Relaxed structures from a DFT study of Se on N's site in free-standing monolayer h-BN

They can include metastable forms and reference structures, such as a clean host or a free molecule. Learned potentials proposed many of the starting structures, and made any amorphous part.

A slab (B81N80Se, charge +2, net moment 1 μB), relaxed in r2SCAN+rVV10:
162
Lattice="22.4948 0 0 -11.2474 19.4811 0 0 0 16" pbc="T T F"
Se 0 1.44 6.898
B 1.442 2.275 8.02
B 21.053 2.275 8.019
B 11.248 19.259 8.026
N 2.546 1.449 8.328
N 19.95 1.449 8.328
N -1.278 3.644 8.322
N 1.279 3.644 8.322
N -9.98 18.717 8.333
N 9.981 18.717 8.333
B 0 4.357 8.385
B -8.724 19.467 8.395
B 8.724 19.467 8.395
B 3.787 2.175 8.607
B 18.708 2.175 8.607
B 2.527 4.357 8.603
B 19.968 4.357 8.601
N 0 5.77 8.605
B 9.988 17.279 8.612
B 12.507 17.279 8.612
N -7.5 18.761 8.617
N 7.5 18.761 8.617
B 5.006 0 8.728
B 17.49 0 8.729
N 5.009 1.444 8.746
N 17.487 1.444 8.746
N 3.759 3.613 8.68
N 18.736 3.613 8.679
N -2.505 5.78 8.737
N 2.505 5.78 8.739
B -1.253 6.5 8.717
B 1.253 6.5 8.719
N -8.744 16.586 8.748
N 8.744 16.586 8.748
N 11.248 16.584 8.687
B -7.494 17.311 8.728
B 7.495 17.311 8.729
B 5.009 4.335 8.835
B 17.486 4.335 8.833
N -1.249 7.934 8.819
N 1.25 7.934 8.82
B 0 8.66 8.844
B 11.248 15.14 8.838
N -6.25 16.596 8.827
N 6.251 16.596 8.829
N -5.001 18.761 8.829
N 5.002 18.761 8.83
B 7.499 0.001 8.896
B 14.996 0.001 8.898
N 7.5 1.444 8.918
N 14.995 1.444 8.919
B 6.259 2.167 8.862
B 16.236 2.167 8.862
N 6.251 3.609 8.9
N 16.244 3.609 8.899
N 5.001 5.774 8.898
N 17.494 5.774 8.895
B 3.757 6.502 8.857
B 18.738 6.502 8.854
N -3.75 7.938 8.909
N 3.75 7.938 8.913
B -2.501 8.658 8.887
B 2.501 8.658 8.89
N -2.499 10.1 8.927
N 0 10.099 8.901
N 2.499 10.1 8.93
B -1.249 10.822 8.925
B 1.249 10.822 8.927
N -1.249 12.265 8.948
N 1.25 12.265 8.95
N -7.498 14.429 8.914
N -4.999 14.431 8.931
N 5 14.431 8.934
N 7.498 14.429 8.916
N 9.998 14.428 8.9
N 12.497 14.428 8.9
B 8.745 15.141 8.862
B 13.75 15.141 8.861
B -6.249 15.151 8.893
B -3.749 15.153 8.929
B 3.75 15.153 8.932
B 6.25 15.151 8.895
N -3.751 16.596 8.907
N 3.751 16.596 8.91
B -4.997 17.316 8.852
B -2.5 17.316 8.932
B 2.501 17.316 8.934
B 4.997 17.316 8.854
N -2.5 18.76 8.936
N 2.501 18.76 8.938
B 9.999 -0.001 8.968
B 12.497 -0.001 8.969
N 9.998 1.443 8.991
N 12.497 1.443 8.992
B 8.75 2.165 8.977
B 11.248 2.166 9.013
B 13.746 2.165 8.977
N 8.749 3.607 9.01
N 11.248 3.607 9.045
N 13.747 3.608 9.01
B 7.501 4.332 8.982
B 10 4.328 9.049
B 12.496 4.328 9.049
B 14.994 4.332 8.98
N 7.499 5.772 9.017
N 14.997 5.772 9.014
B 6.252 6.495 8.98
B 16.243 6.495 8.977
N 6.249 7.937 9.008
N 16.246 7.937 9.004
B -5 8.66 8.969
B 5 8.659 8.973
B 7.499 8.66 9.047
B 14.997 8.66 9.044
N -4.998 10.102 8.982
N 4.999 10.101 8.987
N 7.498 10.101 9.042
N 14.997 10.102 9.039
B -6.249 10.822 9.005
B -3.749 10.824 8.959
B 3.749 10.824 8.963
B 6.25 10.822 9.009
B 8.747 10.822 9.047
B 13.749 10.822 9.044
N -6.248 12.266 8.984
N -3.749 12.266 8.962
N 3.749 12.266 8.965
N 6.249 12.266 8.987
N 8.748 12.265 9.007
N 11.248 12.266 9.014
N 13.747 12.265 9.005
B -7.497 12.986 8.971
B -4.997 12.987 8.961
B -2.5 12.987 8.954
B 0 12.989 8.953
B 2.501 12.987 8.957
B 4.998 12.987 8.964
B 7.498 12.986 8.974
B 9.999 12.983 8.98
B 12.497 12.983 8.979
N -2.5 14.431 8.95
N 0 14.43 8.96
N 2.5 14.431 8.953
B -1.248 15.151 8.955
B 1.249 15.151 8.956
N -1.25 16.595 8.954
N 1.251 16.595 8.955
B 0 17.318 8.961
N 0 18.76 8.97
N 9.998 5.772 9.077
N 12.498 5.772 9.076
B 8.748 6.493 9.062
B 11.248 6.495 9.091
B 13.748 6.494 9.06
N 8.748 7.937 9.077
N 11.248 7.937 9.102
N 13.747 7.937 9.074
B 9.999 8.658 9.09
B 12.496 8.658 9.089
N 9.998 10.101 9.075
N 12.498 10.101 9.074
B 11.248 10.823 9.06

A slab (B81N80Se, charge +1), relaxed in r2SCAN+rVV10:
162
Lattice="22.4948 0 0 -11.2474 19.4811 0 0 0 16" pbc="T T F"
Se 0.001 1.442 6.958
B 1.443 2.276 8.081
B 21.053 2.276 8.079
B 11.248 19.258 8.08
N 2.544 1.449 8.385
N 19.951 1.449 8.382
N -1.277 3.643 8.383
N 1.277 3.643 8.385
B 0 4.358 8.448
N -9.98 18.718 8.385
N 9.981 18.718 8.383
B -8.723 19.467 8.45
B 8.724 19.467 8.447
B 3.788 2.175 8.661
B 18.707 2.175 8.658
N 3.758 3.613 8.733
N 18.737 3.613 8.73
B 2.528 4.358 8.661
B 19.968 4.358 8.658
N 0 5.769 8.67
N 11.248 16.585 8.731
B 9.987 17.278 8.659
B 12.508 17.278 8.66
N -7.501 18.761 8.671
N 7.501 18.761 8.667
B 5.007 0 8.78
B 17.488 0 8.776
N 5.008 1.444 8.797
N 17.488 1.444 8.792
N -2.504 5.779 8.794
N 2.505 5.779 8.796
B -1.253 6.501 8.778
B 1.254 6.501 8.779
N -8.744 16.587 8.795
N 8.745 16.587 8.793
B -7.494 17.31 8.779
B 7.494 17.309 8.776
B 7.501 0.001 8.934
B 14.994 0.001 8.931
N 7.5 1.444 8.948
N 14.995 1.444 8.946
B 6.261 2.168 8.899
B 16.235 2.168 8.895
N 6.251 3.609 8.928
N 16.244 3.609 8.925
B 5.011 4.336 8.873
B 17.484 4.336 8.87
N 5.001 5.773 8.928
N 17.494 5.773 8.925
B 3.759 6.502 8.899
B 18.737 6.502 8.897
N -3.75 7.938 8.948
N -1.249 7.933 8.876
N 1.25 7.933 8.877
N 3.751 7.938 8.949
B -2.501 8.66 8.934
B 0 8.66 8.899
B 2.502 8.66 8.935
N 0 10.098 8.949
N -7.498 14.429 8.947
N 7.498 14.429 8.946
N 9.998 14.428 8.925
N 12.497 14.428 8.925
B -6.248 15.149 8.933
B 6.248 15.149 8.931
B 8.745 15.14 8.896
B 11.248 15.138 8.87
B 13.75 15.14 8.897
N -6.251 16.597 8.876
N -3.751 16.596 8.947
N 3.752 16.596 8.946
N 6.252 16.597 8.874
B -4.997 17.315 8.898
B 4.997 17.315 8.896
N -5.002 18.761 8.877
N 5.003 18.761 8.874
B 9.999 0.001 8.989
B 12.497 0.001 8.988
N 9.998 1.444 9.001
N 12.497 1.444 9
B 8.752 2.166 8.989
B 11.248 2.166 9.011
B 13.743 2.166 8.987
N 8.749 3.608 9.005
N 11.248 3.608 9.024
N 13.747 3.608 9.004
B 7.504 4.332 8.985
B 10 4.331 9.024
B 12.496 4.331 9.024
B 14.991 4.332 8.982
N 7.499 5.773 9.005
N 9.998 5.772 9.034
N 12.497 5.772 9.034
N 14.996 5.773 9.003
B 6.254 6.497 8.985
B 8.751 6.495 9.028
B 11.248 6.495 9.039
B 13.745 6.495 9.027
B 16.241 6.497 8.983
N 6.25 7.937 9.006
N 8.749 7.937 9.035
N 11.248 7.937 9.042
N 13.747 7.937 9.034
N 16.246 7.937 9.004
B -5.002 8.661 8.988
B 5.003 8.661 8.99
B 7.501 8.659 9.025
B 9.999 8.658 9.039
B 12.497 8.658 9.039
B 14.995 8.659 9.024
N -4.999 10.101 9.001
N -2.499 10.099 8.968
N 2.5 10.099 8.97
N 5 10.101 9.003
N 7.499 10.101 9.025
N 9.998 10.101 9.034
N 12.497 10.101 9.033
N 14.996 10.101 9.024
B -6.249 10.822 9.011
B -3.75 10.823 8.989
B -1.25 10.823 8.967
B 1.25 10.823 8.968
B 3.75 10.823 8.991
B 6.25 10.822 9.012
B 8.749 10.82 9.024
B 11.248 10.82 9.026
B 13.747 10.82 9.023
N -6.249 12.265 9
N -3.749 12.265 8.992
N -1.25 12.265 8.982
N 1.25 12.265 8.983
N 3.75 12.266 8.993
N 6.249 12.265 9.001
N 8.748 12.265 9.004
N 11.248 12.265 9.002
N 13.747 12.265 9.003
B -7.498 12.983 8.987
B -4.999 12.986 8.988
B -2.499 12.987 8.986
B 0 12.987 8.984
B 2.5 12.987 8.987
B 4.999 12.986 8.989
B 7.498 12.983 8.987
B 9.998 12.981 8.982
B 12.498 12.981 8.982
N -5 14.432 8.967
N -2.5 14.431 8.981
N 0 14.43 8.986
N 2.501 14.431 8.982
N 5.001 14.432 8.967
B -3.749 15.151 8.966
B -1.249 15.152 8.983
B 1.25 15.152 8.983
B 3.749 15.151 8.965
N -1.25 16.596 8.981
N 1.251 16.596 8.981
B -2.499 17.317 8.966
B 0 17.317 8.985
B 2.499 17.317 8.965
N -2.501 18.761 8.968
N 0 18.76 8.991
N 2.502 18.761 8.966

A slab (B81N80Se, net moment 1 μB), relaxed in r2SCAN+rVV10:
162
Lattice="22.4948 0 0 -11.2474 19.4811 0 0 0 16" pbc="T T F"
B 9.997 0 6.948
B 12.498 0 6.948
N 9.997 1.443 6.946
N 12.498 1.443 6.945
B 11.248 2.164 6.941
N 11.248 3.607 6.94
B 9.997 4.329 6.946
B 12.498 4.329 6.944
N 9.997 5.772 6.945
N 12.498 5.772 6.943
B 11.248 6.493 6.942
N 8.748 7.936 6.949
N 11.248 7.937 6.944
N 13.748 7.936 6.946
B 9.998 8.658 6.946
B 12.498 8.658 6.945
N 7.498 10.101 6.949
N 9.998 10.102 6.949
N 12.497 10.102 6.949
N 14.997 10.101 6.948
N -1.25 16.595 6.949
N 1.25 16.595 6.949
B 0 17.317 6.946
N 0 18.76 6.943
B 7.497 0 6.996
B 14.998 0 6.996
N 7.496 1.443 6.994
N 14.999 1.443 6.993
B 6.247 2.164 7.046
B 8.747 2.164 6.963
B 13.749 2.164 6.962
B 16.249 2.163 7.044
N 6.246 3.606 7.032
N 8.746 3.607 6.959
N 13.749 3.607 6.957
N 16.25 3.606 7.029
B 7.496 4.328 6.984
B 15 4.328 6.981
N 4.997 5.77 7.036
N 7.497 5.771 6.972
N 14.999 5.771 6.968
N 17.499 5.77 7.033
B 6.247 6.492 6.989
B 8.747 6.493 6.953
B 13.748 6.493 6.95
B 16.249 6.492 6.985
N -3.748 7.935 7.004
N 3.748 7.935 7.005
N 6.248 7.935 6.967
N 16.248 7.935 6.964
B -4.997 8.657 6.973
B -2.498 8.658 7.007
B 0 8.659 7.029
B 2.499 8.658 7.008
B 4.998 8.657 6.974
B 7.498 8.658 6.953
B 14.998 8.658 6.951
N -4.998 10.101 6.957
N -2.499 10.101 6.974
N 0 10.101 6.986
N 2.499 10.101 6.974
N 4.999 10.101 6.957
B -6.248 10.823 6.952
B -3.749 10.822 6.96
B -1.249 10.823 6.972
B 1.25 10.823 6.972
B 3.749 10.822 6.96
B 6.249 10.823 6.952
B 8.748 10.824 6.953
B 11.248 10.824 6.955
B 13.747 10.824 6.952
N -6.249 12.266 6.956
N -3.749 12.266 6.954
N -1.25 12.266 6.958
N 1.25 12.266 6.957
N 3.75 12.266 6.953
N 6.249 12.266 6.956
N 8.749 12.267 6.967
N 11.248 12.268 6.975
N 13.747 12.267 6.966
B -7.499 12.989 6.973
B -4.999 12.988 6.958
B -2.499 12.987 6.954
B 0 12.987 6.955
B 2.5 12.987 6.953
B 4.999 12.988 6.958
B 7.499 12.989 6.973
B 9.998 12.99 6.99
B 12.497 12.99 6.99
N -7.499 14.432 7.003
N -4.999 14.431 6.97
N -2.5 14.431 6.954
N 0 14.43 6.95
N 2.5 14.43 6.953
N 5 14.431 6.97
N 7.499 14.432 7.004
N 9.998 14.433 7.039
N 12.497 14.433 7.039
B -6.249 15.153 7.003
B -3.749 15.152 6.966
B -1.25 15.152 6.951
B 1.25 15.152 6.95
B 3.75 15.152 6.966
B 6.249 15.153 7.004
N -6.248 16.595 7.044
N -3.749 16.595 6.977
N 3.75 16.595 6.977
N 6.249 16.595 7.045
B -4.999 17.316 7.02
B -2.5 17.317 6.962
B 2.5 17.317 6.962
B 4.999 17.316 7.021
N -4.999 18.759 7.039
N -2.5 18.76 6.962
N 2.5 18.76 6.962
N 4.999 18.759 7.04
N 4.998 1.441 7.124
N 17.497 1.441 7.123
B 4.996 4.327 7.083
B 17.5 4.327 7.079
N -2.497 5.772 7.131
N 2.498 5.772 7.132
B -3.747 6.492 7.052
B -1.248 6.496 7.134
B 1.249 6.496 7.135
B 3.748 6.493 7.054
N -1.249 7.937 7.05
N 1.25 7.937 7.05
B -8.748 15.154 7.053
B 8.748 15.154 7.054
B 11.248 15.155 7.087
N -8.747 16.596 7.131
N 8.747 16.596 7.132
B -7.496 17.316 7.13
B 7.496 17.316 7.131
B -6.247 19.479 7.126
B 6.247 19.479 7.126
B 3.754 2.163 7.238
B 18.742 2.162 7.236
N 3.748 3.607 7.193
N 18.748 3.607 7.19
B -2.499 4.334 7.24
B 2.5 4.334 7.242
N 0 5.777 7.218
N 11.248 16.596 7.197
B -9.994 17.314 7.242
B 9.994 17.314 7.242
N -7.494 18.757 7.212
N 7.494 18.757 7.213
N 2.514 1.438 7.434
N 19.981 1.437 7.432
N -1.252 3.623 7.434
N 1.253 3.623 7.436
B 0 4.344 7.384
N -9.985 18.75 7.433
N 9.986 18.75 7.433
B -8.735 19.474 7.38
B 8.735 19.474 7.379
B 1.322 2.206 7.682
B 21.174 2.205 7.679
B 11.247 19.4 7.677
Se 0 1.442 9.06

A slab (B81N80Se, charge +1), relaxed in HSE06:
162
Lattice="22.4557 0 0 -11.2278 19.4472 0 0 0 16" pbc="T T F"
Se 0 1.442 6.905
B 1.444 2.274 8.015
B 21.012 2.274 8.015
B 11.228 19.22 8.013
N 2.544 1.447 8.318
N 19.912 1.447 8.318
N -1.277 3.64 8.318
N 1.278 3.64 8.317
N -9.962 18.682 8.316
N 9.962 18.682 8.316
B 0 4.351 8.385
B -8.707 19.432 8.384
B 8.707 19.432 8.384
B 3.783 2.171 8.603
B 18.673 2.171 8.603
B 2.524 4.352 8.603
B 19.932 4.352 8.603
N 0 5.76 8.615
B 9.969 17.246 8.601
B 12.487 17.246 8.601
N -7.487 18.728 8.613
N 7.487 18.728 8.613
B 4.999 0 8.732
B 17.457 0 8.731
N 5 1.442 8.748
N 17.456 1.442 8.748
N 3.753 3.607 8.68
N 18.703 3.607 8.68
N -2.501 5.77 8.748
N 2.501 5.77 8.749
B -1.251 6.49 8.733
B 1.252 6.49 8.734
N -8.729 16.557 8.746
N 8.729 16.557 8.746
N 11.228 16.555 8.678
B -7.481 17.279 8.731
B 7.481 17.279 8.731
B 5.002 4.329 8.841
B 17.453 4.329 8.84
N -1.247 7.919 8.844
N 1.247 7.919 8.845
B 11.228 15.111 8.838
N -6.241 16.568 8.843
N 6.241 16.568 8.842
N -4.994 18.729 8.843
N 4.994 18.729 8.842
B 7.487 0.001 8.915
B 14.969 0.001 8.914
N 7.486 1.441 8.933
N 14.969 1.441 8.933
B 6.25 2.164 8.87
B 16.206 2.164 8.869
N 6.24 3.602 8.907
N 16.216 3.602 8.907
N 4.992 5.763 8.908
N 17.464 5.763 8.907
B 3.752 6.491 8.871
B 18.704 6.491 8.87
N -3.744 7.924 8.934
N 3.744 7.923 8.935
B -2.497 8.644 8.916
B 0 8.645 8.873
B 2.497 8.644 8.916
N 0 10.08 8.936
N -7.485 14.404 8.933
N 7.486 14.404 8.932
N 9.981 14.403 8.905
N 12.475 14.403 8.906
B -6.237 15.123 8.914
B 6.238 15.123 8.914
B 8.73 15.113 8.868
B 13.726 15.114 8.869
N -3.745 16.568 8.934
N 3.746 16.568 8.933
B -4.988 17.285 8.871
B 4.989 17.285 8.87
B 9.981 0.001 8.992
B 12.475 0.001 8.992
N 9.98 1.441 9.011
N 12.476 1.441 9.011
B 8.736 2.162 8.993
B 11.228 2.162 9.029
B 13.72 2.162 8.992
N 8.733 3.602 9.02
N 13.723 3.602 9.019
B 7.49 4.324 8.989
B 14.966 4.324 8.988
N 7.486 5.762 9.021
N 14.97 5.762 9.02
B 6.242 6.485 8.989
B 16.214 6.485 8.988
N 6.238 7.923 9.021
N 16.218 7.923 9.02
B -4.993 8.645 8.993
B 4.993 8.645 8.993
N -4.99 10.083 9.012
N -2.495 10.081 8.962
N 2.495 10.081 8.962
N 4.991 10.083 9.012
B -6.239 10.803 9.03
B -3.743 10.804 8.993
B -1.248 10.804 8.961
B 1.248 10.804 8.961
B 3.743 10.804 8.993
B 6.239 10.803 9.03
N -6.238 12.244 9.012
N -3.743 12.244 8.997
N -1.248 12.243 8.984
N 1.248 12.243 8.984
N 3.743 12.244 8.997
N 6.238 12.244 9.011
N 8.733 12.244 9.019
N 11.228 12.244 9.019
N 13.723 12.244 9.019
B -7.485 12.961 8.992
B -4.991 12.964 8.993
B -2.495 12.965 8.989
B 0 12.965 8.986
B 2.496 12.965 8.989
B 4.991 12.964 8.992
B 7.485 12.961 8.992
B 9.98 12.959 8.987
B 12.475 12.959 8.987
N -4.992 14.407 8.961
N -2.496 14.406 8.983
N 0 14.405 8.99
N 2.497 14.406 8.983
N 4.992 14.407 8.961
B -3.743 15.125 8.96
B -1.248 15.126 8.986
B 1.248 15.126 8.986
B 3.743 15.125 8.959
N -1.249 16.567 8.983
N 1.249 16.567 8.982
B -2.495 17.287 8.96
B 0 17.287 8.988
B 2.495 17.287 8.959
N -2.497 18.728 8.961
N 0 18.728 8.996
N 2.497 18.728 8.96
N 11.228 3.601 9.054
B 9.982 4.323 9.055
B 12.474 4.323 9.054
N 9.98 5.762 9.076
N 12.476 5.762 9.076
B 8.735 6.483 9.063
B 11.228 6.483 9.087
B 13.721 6.483 9.062
N 8.733 7.923 9.076
N 11.228 7.923 9.095
N 13.723 7.923 9.076
B 7.487 8.643 9.055
B 9.981 8.643 9.087
B 12.475 8.643 9.087
B 14.969 8.644 9.055
N 7.485 10.084 9.054
N 9.98 10.084 9.076
N 12.475 10.084 9.076
N 14.97 10.084 9.054
B 8.733 10.802 9.054
B 11.228 10.802 9.062
B 13.722 10.802 9.054

A slab (B81N80Se, net moment 1 μB), relaxed in HSE06:
162
Lattice="22.4557 0 0 -11.2278 19.4472 0 0 0 16" pbc="T T F"
N 11.228 3.601 6.949
N 9.98 5.762 6.949
N 12.476 5.762 6.949
B 11.228 6.482 6.945
N 11.228 7.923 6.944
B 9.98 8.643 6.948
B 12.476 8.643 6.948
B 7.484 0 7.011
B 9.98 0 6.96
B 12.476 0 6.96
B 14.971 0 7.011
N 7.483 1.44 7.01
N 9.98 1.441 6.958
N 12.476 1.441 6.958
N 14.972 1.44 7.01
B 8.731 2.16 6.977
B 11.228 2.161 6.953
B 13.724 2.16 6.977
N 6.235 3.6 7.047
N 8.731 3.601 6.971
N 13.725 3.601 6.971
N 16.221 3.6 7.044
B 7.483 4.321 6.997
B 9.979 4.321 6.954
B 12.476 4.321 6.954
B 14.973 4.321 6.995
N 7.484 5.761 6.982
N 14.972 5.761 6.98
N 17.468 5.76 7.047
B 6.236 6.481 7.001
B 8.732 6.482 6.959
B 13.724 6.482 6.958
B 16.22 6.481 6.998
N -3.741 7.921 7.018
N 3.742 7.921 7.02
N 6.237 7.922 6.978
N 8.732 7.922 6.952
N 13.724 7.923 6.951
N 16.219 7.922 6.976
B -4.989 8.642 6.984
B -2.494 8.643 7.021
B 0 8.644 7.044
B 2.495 8.643 7.023
B 4.989 8.642 6.987
B 7.484 8.643 6.96
B 14.971 8.643 6.958
N -4.99 10.083 6.966
N -2.495 10.083 6.985
N 0 10.084 6.998
N 2.495 10.083 6.987
N 4.99 10.083 6.968
N 7.485 10.084 6.957
N 9.98 10.084 6.954
N 12.475 10.084 6.954
N 14.971 10.084 6.956
B -6.237 10.804 6.96
B -3.742 10.804 6.969
B -1.247 10.804 6.981
B 1.248 10.804 6.982
B 3.743 10.804 6.971
B 6.238 10.804 6.962
B 8.733 10.805 6.962
B 11.228 10.805 6.963
B 13.723 10.805 6.961
N -6.238 12.245 6.966
N -3.743 12.244 6.96
N -1.248 12.244 6.962
N 1.248 12.244 6.962
N 3.743 12.244 6.962
N 6.238 12.245 6.968
N 8.733 12.246 6.98
N 11.228 12.246 6.987
N 13.723 12.246 6.979
B -7.486 12.966 6.985
B -4.99 12.965 6.967
B -2.495 12.965 6.959
B 0 12.965 6.958
B 2.495 12.965 6.96
B 4.991 12.965 6.969
B 7.486 12.966 6.986
B 9.981 12.967 7.004
B 12.475 12.967 7.004
N -7.486 14.407 7.017
N -4.991 14.406 6.98
N -2.495 14.405 6.958
N 0 14.405 6.951
N 2.495 14.405 6.959
N 4.991 14.406 6.982
N 7.486 14.407 7.018
B -6.238 15.126 7.016
B -3.743 15.126 6.974
B -1.248 15.126 6.954
B 1.248 15.126 6.955
B 3.743 15.126 6.976
B 6.238 15.126 7.017
N -3.743 16.566 6.988
N -1.248 16.566 6.955
N 1.248 16.566 6.955
N 3.743 16.566 6.989
B -4.99 17.286 7.034
B -2.495 17.287 6.971
B 0 17.287 6.953
B 2.495 17.287 6.972
B 4.99 17.286 7.035
N -2.496 18.727 6.975
N 0 18.727 6.952
N 2.496 18.727 6.976
N 4.989 1.439 7.137
N 17.466 1.439 7.135
B 6.236 2.16 7.061
B 16.22 2.16 7.059
B 4.987 4.32 7.096
B 17.469 4.32 7.092
N -2.493 5.762 7.141
N 2.493 5.762 7.144
N 4.988 5.76 7.051
B -3.741 6.481 7.065
B -1.246 6.485 7.145
B 1.247 6.485 7.147
B 3.741 6.481 7.068
N -1.247 7.923 7.065
N 1.247 7.923 7.066
N 9.981 14.408 7.053
N 12.475 14.408 7.053
B -8.733 15.127 7.066
B 8.733 15.127 7.067
B 11.228 15.129 7.099
N -8.732 16.567 7.141
N -6.237 16.566 7.057
N 6.238 16.566 7.058
N 8.732 16.567 7.14
B -7.483 17.286 7.141
B 7.483 17.286 7.14
N -4.99 18.727 7.055
N 4.99 18.727 7.055
B -6.236 19.445 7.139
B 6.236 19.445 7.137
B 3.747 2.159 7.248
B 18.709 2.159 7.245
N 3.741 3.6 7.202
N 18.715 3.601 7.199
B -2.495 4.326 7.248
N 0 5.767 7.226
N 11.228 16.568 7.203
B -9.976 17.284 7.249
B 9.976 17.284 7.248
N -7.481 18.725 7.221
N 7.481 18.725 7.22
B 2.495 4.326 7.25
N 2.51 1.435 7.439
N 19.946 1.435 7.437
N -1.25 3.616 7.439
N 1.25 3.616 7.44
B 0 4.335 7.388
N -9.968 18.718 7.438
N 9.969 18.718 7.437
B -8.72 19.44 7.386
B 8.721 19.44 7.384
B 1.319 2.201 7.688
B 21.136 2.202 7.688
B 11.228 19.366 7.685
Se -0.001 1.44 9.056

A slab (B81N80Se, charge -1), relaxed in r2SCAN+rVV10:
162
Lattice="22.4948 0 0 -11.2474 19.4811 0 0 0 16" pbc="T T F"
N -1.249 12.265 6.946
N 1.25 12.265 6.946
B -2.499 12.987 6.95
B 0 12.986 6.943
B 2.5 12.987 6.95
N -2.499 14.43 6.947
N 0 14.43 6.94
N 2.5 14.43 6.947
B -1.25 15.152 6.944
B 1.251 15.152 6.944
N -1.249 16.595 6.948
N 1.25 16.595 6.948
B 4.99 0 7.034
B 7.493 -0.001 6.988
B 9.996 0 6.969
B 12.499 0 6.97
B 15.003 -0.001 6.99
B 17.506 0 7.038
N 4.98 1.44 7.045
N 7.49 1.442 7
N 9.996 1.443 6.981
N 12.5 1.443 6.982
N 15.005 1.442 7.002
N 17.515 1.44 7.049
B 6.228 2.159 7.025
B 8.74 2.162 6.994
B 11.248 2.163 6.985
B 13.756 2.162 6.996
B 16.268 2.159 7.029
N 6.238 3.603 7.031
N 8.743 3.606 7.002
N 11.248 3.607 6.994
N 13.752 3.606 7.004
N 16.257 3.603 7.035
B 7.486 4.323 7.015
B 9.994 4.326 7
B 12.501 4.326 7.001
B 15.009 4.323 7.018
N -2.487 5.755 7.041
N 2.487 5.755 7.039
N 4.99 5.764 7.029
N 7.493 5.769 7.013
N 9.996 5.771 7.003
N 12.499 5.771 7.004
N 15.002 5.769 7.015
N 17.505 5.764 7.032
B -3.733 6.476 7.023
B -1.244 6.483 7.028
B 1.245 6.483 7.027
B 3.733 6.476 7.021
B 6.237 6.486 7.014
B 8.743 6.491 7.006
B 11.248 6.492 7.003
B 13.753 6.491 7.007
B 16.258 6.486 7.016
N -3.743 7.928 6.997
N -1.248 7.934 6.992
N 1.249 7.934 6.991
N 3.744 7.928 6.995
N 6.245 7.933 7
N 8.746 7.936 7.003
N 11.248 7.937 7.003
N 13.749 7.936 7.003
N 16.251 7.933 7.002
B -4.992 8.651 6.992
B -2.495 8.652 6.984
B 0 8.652 6.981
B 2.496 8.652 6.983
B 4.992 8.651 6.991
B 7.494 8.657 6.999
B 9.996 8.66 7.003
B 12.499 8.66 7.003
B 15.002 8.657 6.999
N -4.997 10.099 6.979
N -2.498 10.099 6.965
N 0 10.1 6.96
N 2.499 10.099 6.965
N 4.998 10.099 6.978
N 7.498 10.102 6.993
N 9.998 10.104 7.003
N 12.498 10.104 7.003
N 14.998 10.102 6.993
B -6.247 10.824 6.983
B -3.747 10.821 6.967
B -1.249 10.82 6.956
B 1.25 10.82 6.956
B 3.748 10.82 6.967
B 6.247 10.824 6.984
B 8.748 10.828 6.999
B 11.248 10.83 7.006
B 13.748 10.828 6.999
N -6.249 12.268 6.979
N -3.749 12.265 6.958
N 3.75 12.265 6.959
N 6.25 12.268 6.98
N 8.749 12.272 7.002
N 11.248 12.273 7.013
N 13.746 12.272 7.001
B -7.5 12.997 6.992
B -4.999 12.989 6.968
B 5 12.989 6.968
B 7.501 12.997 6.993
B 9.999 13.002 7.015
B 12.496 13.002 7.014
N -7.502 14.44 6.997
N -4.999 14.431 6.967
N 5 14.431 6.968
N 7.502 14.44 6.999
N 10 14.444 7.029
N 12.496 14.444 7.028
B -8.754 15.176 7.022
B -6.251 15.158 6.986
B -3.75 15.153 6.958
B 3.751 15.153 6.959
B 6.251 15.158 6.988
B 8.754 15.176 7.023
B 11.248 15.18 7.048
N -8.755 16.615 7.041
N -6.248 16.596 6.995
N -3.749 16.595 6.964
N 3.749 16.595 6.965
N 6.249 16.597 6.998
N 8.756 16.615 7.043
B -7.503 17.326 7.031
B -5.002 17.319 6.985
B -2.501 17.317 6.959
B 0 17.317 6.951
B 2.502 17.317 6.96
B 5.003 17.319 6.987
B 7.503 17.326 7.034
N -4.999 18.759 6.997
N -2.5 18.759 6.969
N 0 18.76 6.96
N 2.501 18.759 6.97
N 5 18.759 7
B 2.494 0.004 7.128
B 20.001 0.004 7.132
B 3.704 2.151 7.099
B 18.791 2.151 7.103
N 3.733 3.597 7.091
N 18.762 3.598 7.095
B -2.464 4.294 7.096
B 0 4.318 7.127
B 2.464 4.293 7.093
B 4.977 4.316 7.051
B 17.519 4.316 7.054
N 0 5.771 7.054
N 11.248 16.617 7.084
B -10.009 17.367 7.09
B 10.01 17.367 7.091
N -10.006 18.801 7.149
N -7.495 18.759 7.059
N 7.496 18.759 7.062
N 10.007 18.801 7.15
N 2.465 1.431 7.164
N 20.03 1.431 7.168
N -1.221 3.578 7.158
N 1.221 3.578 7.156
B 0.001 0.136 7.315
B -1.145 2.1 7.346
B 1.145 2.099 7.343
Se 0.001 1.449 9.06
